Relaxed crystal structures

La3SnO6 (R-3), relaxed in r2SCAN+rVV10:
{"group": "R-3", "cell": {"a": 10.268, "c": 11.397}, "sites": [["La", "18f", 0.0391, 0.2661, 0.2029], ["Sn", "3a", 0, 0, 0], ["Sn", "3b", 0, 0, 0.5], ["O", "18f", 0.0272, 0.176, 0.8902], ["O", "18f", 0.0361, 0.2353, 0.4068]]}

LiInSnO4 (Imma), relaxed in r2SCAN+rVV10:
{"group": "Imma", "cell": {"a": 6.238, "b": 6.332, "c": 8.924}, "sites": [["Li", "4e", 0, 0.25, 0.6127], ["In", "4a", 0, 0, 0], ["Sn", "4c", 0.25, 0.25, 0.25], ["O", "8h", 0, 0.028, 0.2457], ["O", "8i", 0.2354, 0.25, 0.019]]}

SnNb2O6 (C2/c), relaxed in r2SCAN+rVV10:
{"group": "C2/c", "cell": {"a": 17.083, "b": 4.879, "c": 5.55, "beta": 91.02}, "sites": [["Sn", "4e", 0, 0.2317, 0.25], ["Nb", "8f", 0.1695, 0.2399, 0.676], ["O", "8f", 0.0725, 0.0793, 0.5916], ["O", "8f", 0.1428, 0.4572, 0.9324], ["O", "8f", 0.2191, 0.0637, 0.3501]]}

SrCa3Sn4O12 (Pm), relaxed in r2SCAN+rVV10:
{"group": "Pm", "cell": {"a": 5.551, "b": 7.926, "c": 5.686, "beta": 90.05}, "sites": [["Sr", "1a", -0.0007, 0, 0.0018], ["Ca", "1a", 0.4739, 0, 0.4912], ["Ca", "1b", 0.5002, 0.5, 0.5897], ["Ca", "1b", 0.9777, 0.5, 0.0977], ["Sn", "2c", 0.4888, 0.2528, 0.042], ["Sn", "2c", 0.9898, 0.252, 0.5445], ["O", "1a", 0.567, 0, 0.0802], ["O", "1a", 0.8892, 0, 0.5606], ["O", "1b", 0.0893, 0.5, 0.5106], ["O", "1b", 0.3872, 0.5, 1.0004], ["O", "2c", 0.1956, 0.2085, 0.252], ["O", "2c", 0.2932, 0.1996, 0.7419], ["O", "2c", 0.6932, 0.305, 0.3369], ["O", "2c", 0.7908, 0.3026, 0.8416]]}

LiInSnO4 (P4122), relaxed in r2SCAN+rVV10:
{"group": "P4_122", "cell": {"a": 6.215, "c": 8.742}, "sites": [["Li", "4a", 0, 0.212, 0], ["Sn", "4b", 0.5, 0.2316, 0], ["In", "4c", 0.2509, 0.2509, 0.375], ["O", "8d", -0.0195, 0.7431, 0.2547], ["O", "8d", 0.5223, 0.2652, 0.2357]]}
